Relaxed structures: Pm-3m CoAl(100) on Cmc21 SrBi2Ta2O9(100)

4 cells of CoAl(100) on 1 of SrBi2Ta2O9(100), with [001] along [001]; the film is strained by −1.8% and −2.0% in the plane and +1.5% along its normal. The learned potential PET-MAD placed the film on the substrate, for up to three pairs of terminations. DFT then relaxed up to 6 Å on each side of the interface, with the rest of the substrate held and the rest of the film rigid, and the same atoms of each slab alone.

The interface (20 Al, 8 Bi, 20 Co, 36 O, 4 Sr and 8 Ta atoms), relaxed in r2SCAN+rVV10:
96
Lattice="5.518 0 0 0 5.5331 0 0 0 53.76" pbc="T T F"
O 1.393 0.342 7.303
O 4.155 5.213 7.303
Bi 5.297 0.95 8.413
Bi 2.537 4.596 8.401
O 2.872 0.779 9.714
O 0.115 4.758 9.714
Ta 2.834 1.353 11.515
O 4.294 2.709 11.453
O 1.533 2.82 11.459
Ta 0.074 4.178 11.514
O 1.445 0.042 11.973
O 4.205 5.49 11.974
Sr 0.034 1.392 13.591
O 2.891 1.611 13.591
O 0.132 3.922 13.591
Sr 2.792 4.141 13.591
O 1.41 0.084 15.304
O 4.169 5.449 15.304
Ta 2.833 1.373 15.693
O 4.364 2.648 15.692
O 1.605 2.885 15.692
Ta 0.073 4.16 15.693
O 2.911 1.032 17.541
O 0.152 4.501 17.541
Bi 5.305 1.216 18.535
Bi 2.546 4.317 18.535
O 4.055 2.712 19.747
O 1.296 2.821 19.747
O 1.296 0.055 19.812
O 4.055 5.478 19.812
Bi 2.546 1.55 21.024
Bi 5.305 3.983 21.024
O 0.152 1.734 22.018
O 2.911 3.799 22.018
O 1.605 0.118 23.867
Ta 0.073 1.393 23.867
Ta 2.833 4.14 23.867
O 4.364 5.415 23.867
O 4.169 2.682 24.255
O 1.41 2.851 24.255
O 0.132 1.156 25.968
Sr 2.792 1.375 25.968
Sr 0.034 4.158 25.968
O 2.891 4.378 25.968
O 4.197 2.714 27.646
O 1.416 2.814 27.738
Ta 0.057 1.352 28.046
O 4.321 5.449 27.959
O 1.539 0.057 28.073
Ta 2.83 4.12 28.071
O 5.433 1.688 29.93
O 3.093 3.93 29.906
Bi 5.247 3.631 30.696
Bi 2.572 0.445 31.91
O 1.204 3.086 32.301
O 3.961 3.083 32.299
Co 1.222 4.363 33.634
Co 3.961 4.368 33.645
Co 1.183 1.89 33.682
Co 4 1.878 33.688
Al 5.35 0.345 34.987
Al 2.588 0.36 35.012
Al 2.59 3.123 35.163
Al 5.35 3.136 35.207
Co 1.211 1.71 36.547
Co 3.968 1.71 36.544
Co 1.214 4.536 36.547
Co 3.965 4.536 36.545
Al 2.59 0.358 37.979
Al 5.348 0.356 37.974
Al 2.59 3.121 37.963
Al 5.348 3.123 37.967
Co 1.21 1.739 39.407
Co 3.969 1.739 39.407
Co 1.21 4.506 39.407
Co 3.969 4.506 39.407
Al 2.59 0.356 40.837
Al 5.348 0.356 40.837
Al 2.59 3.122 40.837
Al 5.348 3.122 40.837
Co 1.211 1.739 42.254
Co 3.97 1.739 42.254
Co 1.211 4.506 42.254
Co 3.97 4.506 42.254
Al 2.589 0.356 43.672
Al 5.348 0.356 43.672
Al 2.589 3.122 43.672
Al 5.348 3.122 43.672
Co 1.209 1.739 45.142
Co 3.968 1.739 45.142
Co 1.209 4.506 45.142
Co 3.968 4.506 45.142
Al 2.588 0.358 46.504
Al 5.347 0.358 46.504
Al 2.588 3.124 46.504
Al 5.347 3.124 46.504

The strained slab of Pm-3m CoAl(100) alone (20 Al and 20 Co atoms), relaxed in r2SCAN+rVV10:
40
Lattice="5.518 0 0 0 5.5331 0 0 0 25.92" pbc="T T F"
Co 1.202 1.72 6.566
Co 3.962 1.72 6.566
Co 1.201 4.486 6.566
Co 3.963 4.486 6.566
Al 2.582 0.336 7.886
Al 5.341 0.337 7.887
Al 2.582 3.103 7.887
Al 5.341 3.103 7.888
Co 1.203 1.719 9.354
Co 3.961 1.719 9.354
Co 1.203 4.486 9.354
Co 3.961 4.486 9.354
Al 2.582 0.336 10.762
Al 5.341 0.336 10.762
Al 2.582 3.103 10.762
Al 5.341 3.103 10.762
Co 1.203 1.72 12.198
Co 3.962 1.72 12.198
Co 1.203 4.486 12.198
Co 3.962 4.486 12.198
Al 2.582 0.336 13.628
Al 5.341 0.336 13.628
Al 2.582 3.103 13.628
Al 5.341 3.103 13.628
Co 1.204 1.72 15.045
Co 3.962 1.72 15.045
Co 1.204 4.486 15.045
Co 3.962 4.486 15.045
Al 2.581 0.336 16.463
Al 5.34 0.336 16.463
Al 2.581 3.103 16.463
Al 5.34 3.103 16.463
Co 1.202 1.72 17.933
Co 3.961 1.72 17.933
Co 1.202 4.486 17.933
Co 3.961 4.486 17.933
Al 2.581 0.338 19.295
Al 5.34 0.338 19.295
Al 2.581 3.105 19.295
Al 5.34 3.105 19.295

The interface (20 Al, 8 Bi, 20 Co, 36 O, 4 Sr and 8 Ta atoms), relaxed in r2SCAN+rVV10:
96
Lattice="5.518 0 0 0 5.5331 0 0 0 53.76" pbc="T T F"
O 1.393 0.342 7.368
O 4.155 5.213 7.368
Bi 5.297 0.95 8.478
Bi 2.537 4.596 8.466
O 2.872 0.779 9.779
O 0.115 4.758 9.779
O 4.294 2.709 11.518
O 1.533 2.82 11.524
Ta 2.834 1.353 11.58
Ta 0.074 4.178 11.579
O 1.445 0.042 12.039
O 4.205 5.49 12.04
Sr 0.034 1.392 13.656
O 2.891 1.611 13.656
O 0.132 3.922 13.656
Sr 2.792 4.141 13.656
O 1.41 0.084 15.369
O 4.169 5.449 15.369
Ta 2.833 1.373 15.758
O 4.364 2.648 15.757
O 1.605 2.885 15.757
Ta 0.073 4.16 15.758
O 2.911 1.032 17.606
O 0.152 4.501 17.606
Bi 5.305 1.216 18.601
Bi 2.546 4.317 18.601
O 4.055 2.712 19.812
O 1.296 2.821 19.812
O 1.296 0.055 19.877
O 4.055 5.478 19.877
Bi 2.546 1.55 21.089
Bi 5.305 3.983 21.089
O 0.152 1.734 22.083
O 2.911 3.799 22.083
O 1.605 0.118 23.932
Ta 0.073 1.393 23.932
Ta 2.833 4.14 23.932
O 4.364 5.415 23.932
O 4.169 2.682 24.32
O 1.41 2.851 24.32
O 0.132 1.156 26.033
Sr 2.792 1.375 26.033
Sr 0.034 4.158 26.033
O 2.891 4.378 26.033
O 1.53 0.052 27.933
O 4.183 2.725 27.871
O 1.424 2.807 27.871
O 4.289 5.48 27.932
Ta 0.048 1.359 28.126
Ta 2.807 4.174 28.125
O 0.187 1.088 30.011
O 2.947 4.442 30.011
Bi 2.308 1.201 30.948
Bi 5.067 4.329 30.949
O 1.114 2.77 32.264
O 3.873 2.758 32.264
Al 5.229 2.664 33.5
Al 2.47 2.864 33.501
Al 2.331 0.06 33.68
Al 5.09 5.468 33.68
Co 0.967 1.382 35.12
Co 3.742 1.388 35.108
Co 0.983 4.14 35.108
Co 3.726 4.146 35.12
Al 2.359 0 36.537
Al 2.357 2.76 36.531
Al 5.116 2.768 36.531
Al 5.118 5.528 36.537
Co 0.98 1.381 38.003
Co 3.74 1.381 38.002
Co 0.981 4.146 38.002
Co 3.739 4.146 38.003
Al 2.36 2.763 39.417
Al 5.119 2.763 39.417
Al 2.36 5.53 39.417
Al 5.119 5.53 39.417
Co 0.98 1.38 40.846
Co 3.739 1.38 40.846
Co 0.98 4.147 40.846
Co 3.739 4.147 40.846
Al 2.359 2.764 42.259
Al 5.118 2.764 42.259
Al 2.359 5.531 42.259
Al 5.118 5.531 42.259
Co 0.98 1.38 43.66
Co 3.739 1.38 43.66
Co 0.98 4.147 43.66
Co 3.739 4.147 43.66
Al 2.359 2.764 45.117
Al 5.118 2.764 45.117
Al 2.359 5.53 45.117
Al 5.118 5.53 45.117
Co 0.979 1.38 46.416
Co 3.738 1.38 46.416
Co 0.979 4.146 46.416
Co 3.738 4.146 46.416

The strained slab of Pm-3m CoAl(100) alone (20 Al and 20 Co atoms), relaxed in r2SCAN+rVV10:
40
Lattice="5.518 0 0 0 5.5331 0 0 0 25.92" pbc="T T F"
Al 2.372 2.76 6.501
Al 5.131 2.76 6.501
Al 2.372 5.526 6.501
Al 5.131 5.526 6.501
Co 0.992 1.376 7.901
Co 3.751 1.376 7.901
Co 0.992 4.143 7.901
Co 3.751 4.143 7.901
Al 2.372 2.76 9.413
Al 5.131 2.76 9.413
Al 2.372 5.526 9.413
Al 5.131 5.526 9.413
Co 0.992 1.376 10.862
Co 3.751 1.376 10.862
Co 0.992 4.143 10.862
Co 3.751 4.143 10.862
Al 2.372 2.759 12.294
Al 5.131 2.759 12.294
Al 2.372 5.526 12.294
Al 5.131 5.526 12.294
Co 0.992 1.376 13.723
Co 3.751 1.376 13.723
Co 0.992 4.143 13.723
Co 3.751 4.143 13.723
Al 2.371 2.76 15.136
Al 5.13 2.76 15.136
Al 2.371 5.527 15.136
Al 5.13 5.527 15.136
Co 0.992 1.376 16.537
Co 3.751 1.376 16.537
Co 0.992 4.143 16.537
Co 3.751 4.143 16.537
Al 2.371 2.76 17.994
Al 5.13 2.76 17.994
Al 2.371 5.526 17.994
Al 5.13 5.526 17.994
Co 0.991 1.376 19.293
Co 3.75 1.376 19.293
Co 0.991 4.142 19.293
Co 3.75 4.142 19.293
